Relaxed structures from a DFT study of an O vacancy in amorphous In-Ga-Zn oxide (In:Ga:Zn = 1:1:4)

They can include metastable forms and reference structures, such as a clean host or a free molecule. Learned potentials proposed many of the starting structures, and made any amorphous part.

A periodic cell (Ga12In12O83Zn48), relaxed in r2SCAN:
155
Lattice="12.5209 0 0 0 12.5209 0 0 0 12.5209" pbc="T T T"
Zn 11.156 11.284 0.091
O 5.928 4.429 0.165
Ga 7.45 7.746 0.212
O 8.762 9.026 0.206
Zn 7.758 10.651 0.192
Zn 11.121 2.319 0.382
O 3.003 3.601 0.41
In 0.808 0.194 0.502
O 5.231 1.019 0.543
In 9.8 5.389 0.596
Zn 12.39 7.352 0.645
Ga 3.605 1.838 0.716
O 5.867 8.58 0.652
O 0.524 2.315 0.866
O 8.44 3.849 0.925
O 0.602 5.562 1.049
In 2.158 9.54 1.037
O 8.098 6.534 1.482
O 1.98 11.446 1.817
In 9.257 0.01 2.035
Zn 6.247 0.337 2.007
O 10.335 1.831 2.032
O 10.85 11.176 2.005
O 7.456 11.272 1.986
In 6.614 4.911 2.076
O 0.151 8.63 2.135
O 3.057 8.248 2.337
O 3.132 1.679 2.525
O 10.58 5.537 2.562
Zn 1.355 2.336 2.706
Zn 8.786 2.928 2.658
Ga 12.392 5.202 2.652
In 5.092 8.477 2.655
O 7.783 1.255 2.871
Ga 11.425 9.728 2.92
Zn 8.719 7.571 2.954
Zn 3.188 12.202 3.086
O 5.414 6.403 3.166
O 0.315 0.764 3.337
O 5.201 3.667 3.296
Zn 1.607 7.734 3.444
O 7.04 8.514 3.519
Zn 7.953 10.184 3.508
O 5.017 0.224 3.571
O 0.136 3.581 3.602
O 9.786 9.1 3.575
O 8.015 4.431 3.679
Zn 11.347 1.895 3.774
Ga 4.785 2.038 4.013
O 0.534 6.269 4.004
Zn 4.327 5.156 4.217
Zn 9.691 5.292 4.301
O 4.692 9.879 4.291
O 12.322 10.282 4.439
Ga 0.604 11.954 4.522
Zn 8.162 0.961 4.821
O 9.776 2.143 4.804
Zn 6.622 7.114 4.818
Zn 5.695 11.404 4.879
O 7.663 11.434 4.924
O 2.411 11.71 4.944
O 8.768 6.943 4.985
O 6.381 2.078 5.231
Zn 6.911 3.943 5.23
O 2.082 8.319 5.341
O 3.514 2.081 5.406
In 0.471 4.708 5.42
O 2.757 4.916 5.385
Zn 9.876 8.583 5.445
Zn 3.267 9.88 5.569
O 5.694 5.48 5.714
Zn 0.32 8.939 5.738
O 10.901 4.852 5.839
O 12.145 0.05 5.968
Zn 3.245 0.357 6.314
Zn 9.84 3.23 6.368
Zn 2.476 6.696 6.357
O 11.355 7.932 6.425
Ga 2.826 3.365 6.459
O 5.156 12.44 6.617
O 8.157 4.271 6.727
Zn 8.204 6.187 6.747
O 0.943 3.116 6.81
Zn 8.078 11.138 6.809
O 8.131 0.623 6.891
Ga 6.367 1.294 6.917
O 9.894 10.232 6.948
O 6.769 7.59 6.978
Ga 11.476 11.254 7.1
Zn 0.379 1.274 7.336
O 0.865 5.96 7.292
Ga 5.457 6.303 7.363
O 0.413 10.132 7.437
In 11.184 6.154 7.543
O 3.849 7.066 7.586
O 3.481 10.321 7.566
O 2.173 0.671 7.955
O 6.771 10.604 8.135
Zn 9.582 0.744 8.209
O 9.836 2.631 8.233
O 3.231 3.686 8.208
O 6.264 2.448 8.283
O 9.257 6.697 8.255
Zn 0.568 8.358 8.333
Zn 1.891 11.214 8.317
Zn 4.999 11.422 8.331
O 11.523 0.097 8.417
Zn 9.99 8.698 8.372
Zn 7.918 3.398 8.5
Zn 6.911 8.684 8.597
Zn 3.727 8.684 8.664
In 1.229 4.453 8.842
O 6.069 5.475 8.904
Zn 5.066 3.785 8.986
O 11.597 4.833 9.117
O 11.537 7.746 9.213
O 2.008 8.44 9.543
O 8.629 9.045 9.679
O 9.088 12.16 9.667
In 2.909 1.73 9.827
Zn 8.247 6.034 9.75
O 5.325 8.57 9.801
Zn 7.771 10.821 9.848
O 4.368 0.042 9.86
In 10.516 3.372 10.096
O 1.16 2.844 10.197
O 8.514 4.164 10.243
O 1.288 11.392 10.165
Zn 11.869 12.058 10.236
Zn 11.814 6.291 10.549
Zn 5.527 6.712 10.474
O 4.438 3.009 10.631
O 1.133 5.602 10.68
Zn 0.774 9.586 10.757
Zn 2.351 7.104 11.012
O 11.383 10.163 11.037
Ga 8.988 0.698 11.142
O 10.669 1.519 11.105
Zn 3.089 11.658 11.124
Zn 5.801 0.523 11.234
O 7.434 1.609 11.223
O 3.932 6.062 11.239
O 7.314 6.775 11.203
Zn 9.961 8.776 11.224
O 6.506 11.099 11.31
Zn 5.238 9.564 11.558
Zn 7.384 3.431 11.835
Ga 4.29 4.389 11.894
O 2.595 0.866 11.955
O 11.181 4.112 12.007
O 10.752 7 12.032
O 3.465 10.071 12.011
In 1.013 3.988 12.135
O 1.218 8.296 12.133
O 9.281 12.034 12.512

A periodic cell (Ga12In12O83Zn48), relaxed in HSE06:
155
Lattice="12.5209 0 0 0 12.5209 0 0 0 12.5209" pbc="T T T"
Zn 11.146 11.28 0.097
O 5.924 4.411 0.191
Ga 7.447 7.74 0.206
O 8.754 9.018 0.187
Zn 7.765 10.648 0.203
In 0.81 0.202 0.447
Zn 11.113 2.346 0.377
O 3.004 3.594 0.398
O 5.216 1.005 0.549
In 9.819 5.401 0.612
Ga 3.601 1.836 0.717
Zn 12.407 7.356 0.664
O 5.874 8.58 0.662
O 0.52 2.312 0.845
O 8.461 3.869 0.906
In 2.194 9.556 1.049
O 0.605 5.552 1.052
O 8.102 6.536 1.474
O 1.978 11.464 1.779
In 9.26 0.019 2.019
Zn 6.245 0.334 2.015
O 10.332 1.834 2.028
O 10.832 11.176 2.013
O 7.472 11.279 1.99
In 6.614 4.924 2.077
O 0.141 8.633 2.159
O 3.065 8.273 2.355
O 3.118 1.689 2.516
Zn 8.769 2.922 2.624
O 10.593 5.543 2.566
Zn 1.332 2.323 2.69
Ga 12.401 5.202 2.657
In 5.097 8.47 2.655
O 7.795 1.246 2.865
Zn 8.71 7.578 2.95
Ga 11.42 9.739 2.928
Zn 3.154 12.238 3.083
O 5.414 6.403 3.15
O 5.213 3.662 3.306
O 0.312 0.768 3.369
Zn 1.593 7.752 3.447
O 7.038 8.516 3.515
Zn 7.951 10.188 3.512
O 5.005 0.233 3.567
O 0.133 3.584 3.599
O 9.787 9.1 3.578
O 8.016 4.427 3.656
Zn 11.339 1.905 3.767
Ga 4.798 2.039 4.031
O 0.554 6.253 4.007
Zn 4.333 5.151 4.211
Zn 9.691 5.285 4.297
O 4.71 9.859 4.303
O 12.31 10.29 4.448
Ga 0.596 11.956 4.541
Zn 8.17 0.961 4.822
O 9.783 2.128 4.823
Zn 6.623 7.128 4.82
Zn 5.685 11.411 4.873
O 7.654 11.436 4.925
O 2.406 11.713 4.941
O 8.766 6.933 4.974
O 6.39 2.075 5.231
Zn 6.913 3.946 5.212
O 2.06 8.322 5.347
O 3.528 2.088 5.416
In 0.463 4.698 5.418
O 2.754 4.911 5.374
Zn 9.888 8.556 5.433
Zn 3.269 9.867 5.561
O 5.703 5.495 5.701
O 10.905 4.855 5.844
Zn 0.306 8.951 5.751
O 12.15 0.038 5.991
Zn 3.248 0.363 6.309
Zn 2.457 6.685 6.349
Zn 9.84 3.233 6.373
Ga 2.812 3.369 6.45
O 11.35 7.927 6.448
O 5.157 12.447 6.618
O 8.154 4.271 6.709
Zn 8.208 6.185 6.744
O 0.939 3.104 6.787
Zn 8.081 11.143 6.806
O 8.131 0.621 6.902
Ga 6.374 1.292 6.913
O 9.895 10.232 6.95
O 6.776 7.589 6.976
Ga 11.467 11.25 7.107
Zn 0.387 1.266 7.345
O 0.86 5.923 7.287
Ga 5.453 6.317 7.344
O 3.851 7.087 7.544
O 0.401 10.128 7.453
In 11.197 6.142 7.552
O 3.483 10.319 7.568
O 2.18 0.671 7.96
O 6.775 10.61 8.136
Zn 9.581 0.751 8.228
O 9.83 2.636 8.24
O 3.213 3.698 8.193
O 9.266 6.675 8.248
O 6.257 2.458 8.262
Zn 1.899 11.217 8.309
Zn 4.999 11.424 8.324
O 11.521 0.08 8.428
Zn 0.542 8.385 8.378
Zn 9.986 8.674 8.357
Zn 7.913 3.4 8.481
Zn 6.897 8.696 8.592
Zn 3.711 8.674 8.658
In 1.227 4.444 8.846
O 6.043 5.485 8.883
Zn 5.051 3.787 8.964
O 11.601 4.816 9.116
O 11.525 7.717 9.221
O 2.004 8.418 9.558
Zn 8.239 6.04 9.748
O 8.634 9.035 9.666
O 9.082 12.17 9.681
In 2.924 1.737 9.833
O 5.312 8.57 9.795
Zn 7.784 10.815 9.842
O 4.371 0.051 9.86
In 10.485 3.394 10.1
O 1.189 2.848 10.196
O 8.497 4.172 10.227
O 1.316 11.364 10.163
Zn 11.897 11.978 10.21
Zn 5.516 6.712 10.455
O 4.43 3.031 10.619
Zn 11.813 6.264 10.563
O 1.137 5.587 10.68
Zn 0.814 9.578 10.8
Zn 2.349 7.086 11.033
O 11.403 10.144 11.049
Ga 8.979 0.707 11.15
O 10.614 1.579 11.123
Zn 3.107 11.664 11.125
Zn 5.807 0.511 11.248
O 7.426 1.61 11.239
O 7.3 6.781 11.196
Zn 9.967 8.765 11.219
O 3.943 6.064 11.267
O 6.52 11.088 11.311
Zn 5.245 9.561 11.561
Zn 7.389 3.437 11.836
O 2.6 0.873 11.945
Ga 4.297 4.388 11.902
O 11.185 4.144 11.995
O 10.767 7 12.049
O 3.477 10.081 12.018
In 1.019 3.985 12.133
O 1.25 8.299 12.175
O 9.281 12.04 12.512
